Relaxed crystal structures

LiGe2N3 (Cc), relaxed in r2SCAN:
{"group": "Cc", "cell": {"a": 5.425, "b": 9.505, "c": 5.353, "beta": 108.62}, "sites": [["Li", "4a", 0.375, 0.0779, 0.125], ["Ge", "4a", 0.3818, 0.2489, 0.6277], ["Ge", "4a", 0.3609, 0.4161, 0.1252], ["N", "4a", 0.9733, 0.0805, 0.9973], ["N", "4a", 0.0132, 0.2346, 0.5006], ["N", "4a", 0.0119, 0.4011, 0.0105]]}

LiGe2N3 (C2/m), relaxed in r2SCAN:
{"group": "C2/m", "cell": {"a": 5.09, "b": 8.787, "c": 5.115, "beta": 109.28}, "sites": [["Li", "4g", 0, 0.1636, 0], ["Ge", "2b", 0, 0.5, 0], ["Ge", "2c", 0, 0, 0.5], ["Ge", "4h", 0, 0.6638, 0.5], ["N", "4i", 0.2793, 0, 0.2551], ["N", "8j", 0.2522, 0.3423, 0.2802]]}
